Relaxed structures from a DFT study of Cl substituting for Al at the Σ3 (112)[1-10] symmetric tilt grain boundary in CsCl-type IrAl

They can include metastable forms and reference structures, such as a clean host or a free molecule. Learned potentials proposed many of the starting structures, and made any amorphous part.

A periodic cell (Al79ClIr80), relaxed in r2SCAN with the first 24 atoms held:
160
Lattice="8.4672 5.1851 0 -8.4672 5.1851 0 0 0 24.7844" pbc="T T T"
Ir -2.117 1.778 0
Ir 2.117 1.778 0
Al -6.35 4.373 0
Al -2.117 4.373 0
Al 2.117 4.373 0
Al 6.35 4.373 0
Ir -2.117 6.963 0
Ir 2.117 6.963 0
Al 0 0.901 1.334
Al -4.234 6.087 1.334
Al 0 6.087 1.334
Al 4.234 6.087 1.334
Ir -4.233 3.48 1.367
Ir 0 3.48 1.367
Ir 4.233 3.48 1.367
Ir 0 8.665 1.367
Al 0 0.901 23.45
Ir -4.233 3.48 23.418
Ir 0 3.48 23.418
Ir 4.233 3.48 23.418
Al -4.234 6.087 23.45
Al 0 6.087 23.45
Al 4.234 6.087 23.45
Ir 0 8.665 23.418
Al -2.116 2.601 2.492
Al 2.118 2.601 2.497
Ir -6.35 5.202 2.519
Ir -2.116 5.203 2.517
Ir 2.118 5.2 2.521
Ir 6.35 5.199 2.52
Al -2.117 7.786 2.496
Al 2.118 7.786 2.492
Al -4.232 4.334 3.741
Al 0.004 4.331 3.745
Al 4.235 4.331 3.75
Al 0.001 9.516 3.745
Ir 0 1.734 3.771
Ir -4.232 6.921 3.776
Ir 0.004 6.92 3.771
Ir 4.236 6.921 3.768
Ir -2.114 3.466 4.959
Ir 2.12 3.459 4.976
Al 2.123 6.049 4.965
Al 6.351 6.049 4.963
Al -6.35 6.051 4.966
Al -2.11 6.05 4.962
Ir -2.114 8.643 4.974
Ir 2.122 8.649 4.963
Al -4.229 2.591 6.189
Al 0 2.589 6.191
Al 4.238 2.596 6.209
Ir -4.228 5.186 6.183
Ir 0.011 5.178 6.188
Ir 4.239 5.189 6.189
Al 0.012 7.772 6.191
Ir -0.001 10.364 6.186
Ir -2.122 1.735 7.384
Ir 2.106 1.716 7.404
Al -6.344 4.318 7.415
Al -2.111 4.318 7.414
Al 2.132 4.319 7.44
Al 6.352 4.316 7.426
Ir -2.093 6.897 7.399
Ir 2.135 6.912 7.392
Al -0.001 0.856 8.64
Ir -4.226 3.45 8.593
Ir -0.006 3.442 8.601
Ir 4.247 3.409 8.581
Al -4.23 6.029 8.624
Al 0.031 6.034 8.647
Ir 0.023 8.624 8.598
Al 4.24 5.997 8.691
Ir -6.349 5.171 9.849
Ir -2.106 5.177 9.848
Ir 6.43 5.204 9.814
Al -2.114 2.59 9.891
Al 2.115 2.634 9.902
Ir 2.09 5.198 9.854
Al -2.099 7.784 9.871
Al 2.129 7.771 9.894
Ir 0.005 1.729 11.024
Al -4.238 4.298 11.048
Ir -4.266 6.867 10.994
Ir 0.001 6.913 11.023
Ir 4.247 6.97 11.015
Al -0.028 4.321 11.051
Al 0.036 9.503 11.051
Cl 4.443 4.082 11.567
Ir -2.145 3.425 12.405
Al -6.337 6.003 12.399
Al -2.138 5.989 12.394
Al 2.092 5.998 12.365
Al 6.407 6.034 12.388
Ir 2.104 8.604 12.403
Ir 1.823 3.38 12.461
Ir -1.862 8.55 12.461
Al -4.245 4.273 13.723
Al -0.061 4.312 13.742
Ir 4.234 6.873 13.734
Al 0.041 9.499 13.748
Ir -0.028 1.705 13.783
Al 4.182 4.265 13.785
Ir -4.231 6.861 13.797
Ir 0.014 6.906 13.767
Al -2.136 2.57 14.895
Al 2.111 2.571 14.889
Ir -6.361 5.154 14.941
Ir -2.119 5.154 14.943
Ir 2.104 5.162 14.916
Ir 6.331 5.152 14.911
Al -2.123 7.759 14.899
Al 2.127 7.757 14.886
Al -0.014 0.843 16.146
Al -0.005 6.032 16.142
Al 4.227 6.036 16.134
Ir -4.239 3.442 16.178
Ir -0.005 3.437 16.185
Ir 4.225 3.439 16.185
Al -4.24 6.029 16.154
Ir -0.009 8.623 16.187
Ir -2.125 1.717 17.38
Ir 2.112 1.716 17.378
Al -6.358 4.311 17.367
Al -2.12 4.312 17.368
Al 2.108 4.315 17.359
Al 6.344 4.316 17.358
Ir -2.125 6.902 17.381
Ir 2.111 6.902 17.375
Al -0.005 2.587 18.594
Ir -4.238 5.178 18.598
Ir -0.005 5.181 18.596
Ir 4.228 5.179 18.592
Al -4.24 7.772 18.597
Al -0.005 7.772 18.594
Al 4.228 7.771 18.593
Ir -0.006 10.365 18.597
Ir -2.12 3.457 19.814
Ir 2.113 3.458 19.811
Al -6.355 6.046 19.822
Al -2.12 6.046 19.823
Al 2.114 6.046 19.82
Al 6.345 6.046 19.821
Ir -2.121 8.643 19.811
Ir 2.113 8.641 19.812
Ir -0.003 1.732 21.011
Al -4.237 4.328 21.042
Al -0.003 4.329 21.041
Al 4.23 4.329 21.04
Ir -4.237 6.918 21.012
Ir -0.003 6.918 21.011
Ir 4.231 6.917 21.01
Al -0.003 9.514 21.041
Al -2.118 2.599 22.292
Al 2.115 2.6 22.292
Ir -6.351 5.199 22.263
Ir -2.118 5.2 22.265
Ir 2.116 5.2 22.262
Ir 6.349 5.199 22.263
Al -2.118 7.785 22.292
Al 2.116 7.785 22.293

A periodic cell (Al79ClIr80), relaxed in r2SCAN with the first 24 atoms held:
160
Lattice="8.4672 5.1851 0 -8.4672 5.1851 0 0 0 24.7844" pbc="T T T"
Ir -2.117 1.778 0
Ir 2.117 1.778 0
Al -6.35 4.373 0
Al -2.117 4.373 0
Al 2.117 4.373 0
Al 6.35 4.373 0
Ir -2.117 6.963 0
Ir 2.117 6.963 0
Al 0 0.901 1.334
Al -4.234 6.087 1.334
Al 0 6.087 1.334
Al 4.234 6.087 1.334
Ir -4.233 3.48 1.367
Ir 0 3.48 1.367
Ir 4.233 3.48 1.367
Ir 0 8.665 1.367
Al 0 0.901 23.45
Ir -4.233 3.48 23.418
Ir 0 3.48 23.418
Ir 4.233 3.48 23.418
Al -4.234 6.087 23.45
Al 0 6.087 23.45
Al 4.234 6.087 23.45
Ir 0 8.665 23.418
Al -2.117 2.601 2.487
Al 2.117 2.601 2.489
Ir -6.351 5.201 2.517
Ir -2.118 5.202 2.516
Ir 2.117 5.201 2.516
Ir 6.35 5.203 2.514
Al -2.117 7.787 2.488
Al 2.117 7.787 2.49
Al -4.236 4.333 3.74
Al 0 4.331 3.733
Al 4.232 4.334 3.739
Al 0 9.518 3.738
Ir 0 1.735 3.767
Ir -4.235 6.921 3.767
Ir 0.001 6.921 3.766
Ir 4.233 6.922 3.768
Ir -2.118 3.461 4.96
Ir 2.117 3.461 4.963
Al -6.35 6.05 4.959
Al -2.119 6.054 4.951
Al 2.118 6.051 4.956
Al 6.35 6.051 4.956
Ir 2.117 8.646 4.965
Ir -2.117 8.655 4.952
Ir 0 -0.001 6.179
Al -4.233 2.593 6.187
Al 0.001 2.585 6.177
Al 4.232 2.595 6.18
Ir -4.236 5.184 6.181
Ir 0.001 5.179 6.167
Ir 4.232 5.186 6.18
Al 0 7.781 6.179
Ir -2.118 1.722 7.395
Ir 2.122 1.721 7.4
Al -6.348 4.32 7.419
Al -2.121 4.316 7.391
Al 2.117 4.319 7.413
Al 6.351 4.321 7.411
Ir -2.119 6.931 7.364
Ir 2.117 6.908 7.394
Al 0.006 0.843 8.635
Ir -4.244 3.438 8.597
Ir 0.01 3.424 8.578
Ir 4.23 3.45 8.592
Al -4.24 6.042 8.639
Al 0.01 6.028 8.575
Al 4.229 6.035 8.637
Ir 0.008 8.646 8.582
Ir -2.114 5.158 9.721
Ir 6.35 5.166 9.842
Al -2.125 2.583 9.885
Al 2.138 2.565 9.905
Ir -6.343 5.161 9.86
Ir 2.11 5.155 9.851
Al -2.181 7.772 9.879
Al 2.116 7.771 9.907
Ir -0.054 6.933 10.866
Ir -0.001 1.676 11.012
Al 0.009 4.193 10.983
Ir -4.253 6.89 11.04
Ir 4.208 6.876 11.008
Al -4.177 4.305 11.064
Al 4.21 4.283 11.051
Al 0.014 9.45 11.051
Ir -2.212 3.124 12.397
Ir 2.028 3.447 12.392
Cl -1.317 5.688 12.391
Al 6.33 5.889 12.393
Al -6.356 6.003 12.393
Al 2.129 6.034 12.394
Ir -2.19 8.614 12.393
Ir 2.215 8.629 12.393
Al -4.177 4.303 13.724
Al 4.211 4.281 13.735
Ir -4.252 6.89 13.746
Al 0.015 9.449 13.736
Ir 0.001 1.675 13.774
Al 0.01 4.192 13.803
Ir 4.208 6.873 13.778
Ir -0.051 6.932 13.919
Al -2.124 2.581 14.904
Al 2.139 2.564 14.88
Ir -6.343 5.16 14.926
Ir 2.11 5.154 14.936
Ir 6.35 5.164 14.944
Al -2.179 7.771 14.906
Al 2.117 7.771 14.88
Ir -2.113 5.156 15.063
Al -4.239 6.041 16.146
Al 4.229 6.034 16.15
Al 0.007 0.842 16.152
Ir -4.244 3.437 16.189
Ir 0.01 3.424 16.208
Ir 4.23 3.449 16.194
Al 0.01 6.028 16.21
Ir 0.008 8.645 16.203
Ir -2.117 1.72 17.39
Ir 2.122 1.72 17.386
Al -6.347 4.319 17.366
Al -2.12 4.315 17.394
Al 2.118 4.318 17.373
Al 6.352 4.319 17.375
Ir -2.118 6.929 17.421
Ir 2.117 6.907 17.392
Al -4.232 2.592 18.599
Al 0.002 2.584 18.608
Al 4.233 2.594 18.605
Ir -4.235 5.184 18.605
Ir 0.002 5.178 18.618
Ir 4.233 5.185 18.605
Al 0 7.78 18.606
Ir 0.001 10.369 18.606
Ir -2.116 3.46 19.825
Ir 2.118 3.46 19.822
Al -6.35 6.049 19.826
Al 6.35 6.05 19.829
Al -2.119 6.053 19.834
Al 2.119 6.05 19.829
Ir 2.117 8.646 19.82
Ir -2.117 8.653 19.832
Ir 0.001 1.734 21.018
Al -4.234 4.332 21.045
Al 4.234 4.333 21.046
Ir -4.235 6.92 21.018
Ir 0.001 6.92 21.019
Ir 4.234 6.921 21.017
Al 0 9.517 21.046
Al 0 4.33 21.051
Al -2.117 2.601 22.297
Al 2.117 2.6 22.296
Ir -6.35 5.2 22.267
Ir -2.117 5.201 22.269
Ir 2.118 5.201 22.268
Ir 6.351 5.203 22.271
Al -2.117 7.787 22.296
Al 2.117 7.786 22.295

A periodic cell (Al79ClIr80), relaxed in r2SCAN with the first 24 atoms held:
160
Lattice="8.4672 5.1851 0 -8.4672 5.1851 0 0 0 24.7844" pbc="T T T"
Ir -2.117 1.778 0
Ir 2.117 1.778 0
Al -6.35 4.373 0
Al -2.117 4.373 0
Al 2.117 4.373 0
Al 6.35 4.373 0
Ir -2.117 6.963 0
Ir 2.117 6.963 0
Al 0 0.901 1.334
Al -4.234 6.087 1.334
Al 0 6.087 1.334
Al 4.234 6.087 1.334
Ir -4.233 3.48 1.367
Ir 0 3.48 1.367
Ir 4.233 3.48 1.367
Ir 0 8.665 1.367
Al 0 0.901 23.45
Ir -4.233 3.48 23.418
Ir 0 3.48 23.418
Ir 4.233 3.48 23.418
Al -4.234 6.087 23.45
Al 0 6.087 23.45
Al 4.234 6.087 23.45
Ir 0 8.665 23.418
Al -2.117 2.594 2.492
Al 2.118 2.592 2.495
Ir -6.353 5.192 2.518
Ir -2.118 5.194 2.522
Ir 2.118 5.192 2.518
Ir 6.35 5.194 2.516
Al -2.117 7.779 2.502
Al 2.115 7.777 2.495
Al -4.237 4.318 3.741
Al 0.001 4.318 3.741
Al 4.236 4.317 3.748
Al -0.005 9.502 3.748
Ir -0.002 1.722 3.766
Ir -4.234 6.905 3.772
Ir -0.001 6.905 3.773
Ir 4.234 6.907 3.766
Ir -2.118 3.443 4.962
Ir 2.121 3.437 4.967
Al -6.359 6.026 4.962
Al -2.118 6.038 4.981
Al 2.124 6.026 4.962
Al 6.35 6.028 4.965
Ir -2.118 8.633 4.974
Ir 2.11 8.622 4.967
Al 0 2.564 6.186
Ir -4.249 5.148 6.174
Ir 0.013 5.148 6.175
Ir 4.248 5.161 6.183
Al 4.232 7.749 6.187
Al -4.23 7.753 6.201
Al -0.005 7.753 6.202
Ir -0.016 10.346 6.183
Ir -2.117 1.7 7.392
Ir 2.103 1.682 7.392
Al -6.372 4.283 7.423
Al -2.117 4.288 7.405
Al 2.137 4.284 7.422
Ir -2.118 6.866 7.38
Ir 2.129 6.867 7.392
Al 6.35 4.257 7.506
Al -0.013 0.815 8.647
Ir -4.247 3.414 8.594
Ir 0.013 3.414 8.594
Ir 4.192 3.418 8.604
Al -4.218 6.009 8.586
Al -0.017 6.011 8.591
Al 4.247 5.999 8.647
Ir 0.039 8.602 8.605
Ir -6.376 5.145 9.847
Ir -2.116 5.063 9.823
Ir 2.14 5.146 9.847
Al -2.117 2.565 9.887
Al 2.099 2.574 9.883
Ir 6.35 5.253 9.909
Al 2.133 7.759 9.884
Cl -2.126 7.627 10.653
Ir -4.334 6.777 10.935
Ir 0.099 6.781 10.944
Ir 0.019 1.72 11.039
Al -4.243 4.257 11.048
Al 0.006 4.258 11.048
Ir 4.214 6.905 11.039
Al 4.203 4.292 11.058
Al 0.029 9.477 11.055
Ir -2.123 3.437 12.405
Ir 2.081 3.44 12.404
Al -6.313 6.025 12.383
Al 2.081 6.025 12.383
Al 6.35 6.096 12.416
Ir 2.142 8.627 12.404
Al -2.117 5.966 12.511
Ir -2.118 8.827 12.605
Al -4.24 4.338 13.726
Al 0.007 4.337 13.727
Al 4.205 4.347 13.744
Al 0.029 9.532 13.743
Ir 0.013 1.754 13.768
Ir -4.194 6.944 13.765
Ir -0.037 6.941 13.765
Ir 4.223 6.939 13.768
Al -2.116 2.616 14.9
Al 2.131 2.615 14.885
Ir -6.35 5.204 14.922
Ir 2.119 5.204 14.923
Al -2.115 7.813 14.93
Al 2.105 7.8 14.885
Ir -2.116 5.189 14.959
Ir 6.352 5.232 14.968
Al 0.003 0.892 16.149
Al -4.236 6.076 16.137
Al 0.005 6.075 16.138
Al 4.234 6.077 16.149
Ir -4.236 3.482 16.18
Ir 0.005 3.482 16.18
Ir 4.234 3.484 16.188
Ir 0.002 8.669 16.188
Ir -2.116 1.757 17.39
Ir 2.119 1.751 17.377
Al -6.348 4.349 17.362
Al -2.116 4.342 17.378
Al 2.117 4.349 17.363
Al 6.351 4.352 17.374
Ir -2.116 6.935 17.387
Ir 2.117 6.937 17.377
Ir 0.003 0.023 18.6
Al -4.233 2.617 18.594
Al 0.002 2.617 18.594
Al 4.234 2.615 18.596
Ir -4.234 5.209 18.596
Ir 0.002 5.208 18.596
Ir 4.232 5.208 18.6
Al 0.001 7.8 18.596
Ir -2.117 3.479 19.817
Ir 2.117 3.479 19.812
Al -6.349 6.069 19.822
Al -2.116 6.067 19.826
Al 2.117 6.068 19.822
Al 6.351 6.069 19.825
Ir -2.117 8.665 19.816
Ir 2.117 8.664 19.812
Ir 0.001 1.748 21.012
Al -4.234 4.344 21.042
Al 0 4.344 21.043
Al 4.233 4.344 21.043
Ir -4.234 6.933 21.012
Ir 0.001 6.934 21.012
Ir 4.233 6.934 21.012
Al 0 9.529 21.043
Al -2.116 2.608 22.294
Al 2.117 2.608 22.293
Ir -6.35 5.207 22.263
Ir -2.116 5.208 22.265
Ir 2.117 5.208 22.264
Ir 6.351 5.208 22.265
Al -2.117 7.793 22.294
Al 2.117 7.793 22.293

A slab (Al79ClIr80), relaxed in r2SCAN with the first 24 atoms held:
160
Lattice="8.4672 5.1851 0 -8.4672 5.1851 0 0 0 36.31" pbc="T T F"
Al -0.002 0.932 17.431
Ir -4.236 3.514 17.407
Ir -0.002 3.514 17.407
Ir 4.231 3.514 17.407
Al -4.236 6.117 17.431
Al -0.002 6.117 17.431
Al 4.231 6.117 17.431
Ir -0.002 8.699 17.407
Ir -2.119 1.817 18.763
Ir 2.114 1.817 18.763
Al -6.353 4.407 18.77
Al -2.119 4.407 18.77
Al 2.114 4.407 18.77
Al 6.348 4.407 18.77
Ir -2.119 7.002 18.763
Ir 2.114 7.002 18.763
Al -0.002 0.924 20.101
Ir -4.236 3.503 20.126
Ir -0.002 3.503 20.126
Ir 4.231 3.503 20.126
Al -4.236 6.109 20.101
Al -0.002 6.109 20.101
Al 4.231 6.109 20.101
Ir -0.002 8.688 20.126
Al -6.35 5.966 6.5
Al -2.117 5.966 6.5
Al 2.117 5.966 6.5
Al 6.35 5.966 6.5
Ir -2.118 3.37 6.652
Ir 2.115 3.37 6.652
Ir -2.118 8.555 6.652
Ir 2.115 8.555 6.652
Al -4.237 4.299 7.505
Al -0.003 4.299 7.505
Al 4.231 4.299 7.505
Al -0.003 9.484 7.505
Ir -0.001 1.658 7.675
Ir -4.234 6.843 7.675
Ir 0 6.843 7.675
Ir 4.233 6.843 7.675
Al -2.12 2.575 8.923
Al 2.114 2.575 8.923
Al -2.12 7.76 8.923
Al 2.114 7.76 8.923
Ir -6.355 5.172 8.963
Ir -2.121 5.172 8.963
Ir 2.112 5.172 8.963
Ir 6.346 5.172 8.963
Al -0.004 0.877 10.071
Al -4.238 6.062 10.071
Al -0.004 6.062 10.071
Al 4.23 6.062 10.071
Ir -4.238 3.475 10.155
Ir -0.005 3.475 10.155
Ir 4.229 3.475 10.155
Ir -0.005 8.66 10.155
Al -6.354 4.333 11.349
Al -2.12 4.333 11.349
Al 2.113 4.333 11.349
Al 6.347 4.333 11.349
Ir -2.121 1.738 11.372
Ir 2.112 1.738 11.372
Ir -2.121 6.923 11.372
Ir 2.112 6.923 11.372
Ir -0.005 0.031 12.587
Al -4.237 2.62 12.553
Al -0.004 2.62 12.553
Al 4.23 2.62 12.553
Ir -4.238 5.216 12.587
Ir -0.005 5.216 12.587
Ir 4.229 5.216 12.587
Al -0.004 7.805 12.553
Ir -2.121 3.488 13.798
Ir 2.113 3.487 13.797
Al -6.354 6.077 13.802
Al -2.121 6.077 13.802
Al 2.113 6.077 13.802
Al 6.347 6.077 13.802
Ir -2.121 8.672 13.798
Ir 2.113 8.672 13.797
Ir -0.004 1.771 14.999
Al -4.237 4.363 15.017
Al -0.003 4.363 15.017
Al 4.23 4.363 15.017
Ir -4.237 6.956 14.999
Ir -0.004 6.956 14.999
Ir 4.23 6.956 14.999
Al -0.004 9.548 15.017
Ir -6.353 5.231 16.248
Ir -2.12 5.231 16.248
Ir 2.114 5.231 16.248
Ir 6.347 5.231 16.248
Al -2.119 2.633 16.271
Al 2.114 2.633 16.271
Al -2.12 7.818 16.272
Al 2.114 7.818 16.271
Al -2.119 2.626 21.267
Al 2.116 2.626 21.27
Ir -6.353 5.226 21.28
Ir -2.12 5.227 21.28
Ir 2.115 5.227 21.277
Ir 6.347 5.227 21.276
Al -2.122 7.811 21.269
Al 2.113 7.811 21.267
Ir -0.002 1.755 22.53
Al -0.001 4.349 22.512
Al -4.237 4.354 22.513
Al 4.23 4.352 22.516
Ir -4.237 6.944 22.542
Ir -0.005 6.94 22.531
Ir 4.23 6.943 22.528
Al -0.006 9.535 22.512
Ir -2.122 3.485 23.721
Ir 2.116 3.485 23.725
Al -6.352 6.071 23.749
Al -2.122 6.071 23.749
Al 2.113 6.068 23.743
Al 6.347 6.068 23.742
Ir -2.125 8.671 23.724
Ir 2.112 8.67 23.721
Ir -4.238 5.19 24.947
Ir -0.003 5.187 24.939
Ir 4.23 5.202 24.941
Ir 8.46 5.188 24.938
Al -4.238 2.604 24.963
Al -0.004 2.598 24.962
Al 4.229 2.617 25.014
Al -0.003 7.783 24.962
Ir -2.125 1.743 26.146
Ir 2.117 6.927 26.146
Ir 2.105 1.737 26.16
Al -6.353 4.324 26.228
Al -2.123 4.324 26.228
Al 2.123 4.325 26.226
Al 6.335 4.325 26.226
Ir -2.114 6.922 26.16
Ir 0.001 3.438 27.335
Ir -0.011 8.624 27.334
Al -0.007 0.839 27.385
Ir -4.238 3.405 27.352
Ir 4.228 3.462 27.402
Al -4.237 6.026 27.386
Al 0 6.025 27.385
Al 4.229 6.006 27.444
Ir -6.359 5.096 28.613
Ir -2.114 5.097 28.613
Ir 2.067 5.149 28.575
Ir 6.393 5.149 28.574
Al -2.112 2.568 28.764
Al 2.195 2.593 28.773
Al -2.204 7.778 28.774
Al 2.105 7.751 28.764
Ir 0.054 1.691 29.641
Ir -0.061 6.876 29.64
Ir -4.239 6.632 29.683
Ir 4.231 6.858 29.747
Al -4.236 4.188 29.805
Al -0.019 4.267 29.794
Al 0.012 9.45 29.794
Cl 4.217 5.577 31.576

A slab (Al79ClIr80), relaxed in r2SCAN with the first 24 atoms held:
160
Lattice="8.4672 5.1851 0 -8.4672 5.1851 0 0 0 36.31" pbc="T T F"
Al -0.002 0.932 17.431
Ir -4.236 3.514 17.407
Ir -0.002 3.514 17.407
Ir 4.231 3.514 17.407
Al -4.236 6.117 17.431
Al -0.002 6.117 17.431
Al 4.231 6.117 17.431
Ir -0.002 8.699 17.407
Ir -2.119 1.817 18.763
Ir 2.114 1.817 18.763
Al -6.353 4.407 18.77
Al -2.119 4.407 18.77
Al 2.114 4.407 18.77
Al 6.348 4.407 18.77
Ir -2.119 7.002 18.763
Ir 2.114 7.002 18.763
Al -0.002 0.924 20.101
Ir -4.236 3.503 20.126
Ir -0.002 3.503 20.126
Ir 4.231 3.503 20.126
Al -4.236 6.109 20.101
Al -0.002 6.109 20.101
Al 4.231 6.109 20.101
Ir -0.002 8.688 20.126
Al -6.35 5.966 6.5
Al -2.117 5.966 6.5
Al 2.117 5.966 6.5
Al 6.35 5.966 6.5
Ir -2.118 3.37 6.652
Ir 2.115 3.37 6.652
Ir -2.118 8.555 6.652
Ir 2.115 8.555 6.652
Al -4.236 4.299 7.505
Al -0.003 4.299 7.505
Al 4.231 4.299 7.505
Al -0.003 9.484 7.505
Ir 0 1.658 7.675
Ir -4.234 6.843 7.675
Ir 0 6.843 7.675
Ir 4.233 6.843 7.675
Al -2.12 2.575 8.923
Al 2.114 2.575 8.923
Al -2.12 7.76 8.923
Al 2.114 7.76 8.923
Ir -6.354 5.172 8.963
Ir -2.121 5.172 8.963
Ir 2.113 5.172 8.963
Ir 6.346 5.172 8.963
Al -0.004 0.877 10.07
Al -4.237 6.062 10.07
Al -0.004 6.062 10.07
Al 4.23 6.062 10.07
Ir -4.238 3.475 10.155
Ir -0.004 3.475 10.155
Ir 4.229 3.475 10.155
Ir -0.004 8.66 10.155
Al -6.354 4.333 11.349
Al -2.12 4.333 11.349
Al 2.113 4.333 11.349
Al 6.347 4.333 11.349
Ir -2.121 1.738 11.372
Ir 2.112 1.738 11.372
Ir -2.121 6.923 11.372
Ir 2.112 6.923 11.371
Ir -0.004 0.031 12.587
Al -4.237 2.62 12.553
Al -0.004 2.62 12.553
Al 4.23 2.62 12.553
Ir -4.238 5.216 12.587
Ir -0.004 5.216 12.587
Ir 4.229 5.216 12.587
Al -0.004 7.805 12.553
Ir -2.121 3.487 13.797
Ir 2.113 3.487 13.797
Al -6.354 6.077 13.802
Al -2.12 6.077 13.802
Al 2.113 6.077 13.802
Al 6.347 6.077 13.802
Ir -2.121 8.672 13.797
Ir 2.113 8.672 13.797
Ir -0.003 1.771 14.999
Al -4.237 4.363 15.017
Al -0.003 4.363 15.017
Al 4.23 4.363 15.017
Ir -4.237 6.956 14.999
Ir -0.003 6.956 14.999
Ir 4.23 6.956 14.999
Al -0.003 9.548 15.017
Ir -6.353 5.231 16.248
Ir -2.12 5.231 16.248
Ir 2.114 5.231 16.248
Ir 6.347 5.231 16.248
Al -2.12 2.633 16.271
Al 2.114 2.633 16.271
Al -2.119 7.818 16.271
Al 2.114 7.819 16.271
Al -2.119 2.627 21.268
Al 2.116 2.626 21.271
Ir -6.353 5.228 21.277
Ir -2.12 5.227 21.281
Ir 2.114 5.226 21.277
Ir 6.348 5.226 21.277
Al -2.121 7.81 21.271
Al 2.113 7.81 21.264
Ir -0.002 1.756 22.531
Al -0.002 4.35 22.515
Al 4.23 4.348 22.512
Al -4.236 4.355 22.515
Ir -4.237 6.943 22.545
Ir -0.007 6.938 22.531
Ir 4.231 6.942 22.524
Al -0.007 9.535 22.513
Ir -2.122 3.488 23.721
Ir 2.115 3.485 23.728
Al -6.352 6.072 23.748
Al 2.111 6.068 23.74
Al 6.348 6.069 23.741
Ir -2.124 8.668 23.728
Ir 2.112 8.673 23.707
Al -2.123 6.071 23.756
Ir -0.004 0.005 24.939
Ir -0.008 5.184 24.947
Ir 4.233 5.193 24.929
Al -4.238 2.601 24.954
Al -0.005 2.598 24.968
Al 4.231 2.614 25.021
Ir -4.24 5.193 24.952
Al -0.006 7.782 24.962
Ir -2.126 1.741 26.138
Ir 2.117 6.929 26.128
Ir 2.107 1.743 26.166
Al -6.359 4.311 26.198
Al -2.127 4.324 26.239
Al 2.119 4.332 26.231
Al 6.346 4.326 26.235
Ir -2.117 6.921 26.169
Ir -4.24 3.419 27.326
Ir -0.011 8.616 27.33
Al -0.008 0.838 27.406
Ir -0.015 3.43 27.357
Ir 4.245 3.46 27.415
Al -4.239 6.033 27.421
Al 0.002 6.025 27.397
Al 4.229 5.997 27.381
Ir -6.365 5.061 28.548
Ir -2.15 5.109 28.631
Ir 2.079 5.157 28.58
Ir 6.396 5.176 28.588
Al 2.193 2.627 28.712
Al -2.06 2.559 28.815
Al 2.07 7.743 28.783
Al -2.251 7.76 28.832
Ir 4.228 6.834 29.619
Ir 0.121 1.628 29.729
Ir -0.078 6.875 29.656
Al -4.219 4.119 29.808
Al 0.011 4.297 29.793
Ir -4.334 6.545 29.805
Al -0.04 9.418 29.799
Cl 2.227 1.92 31.253
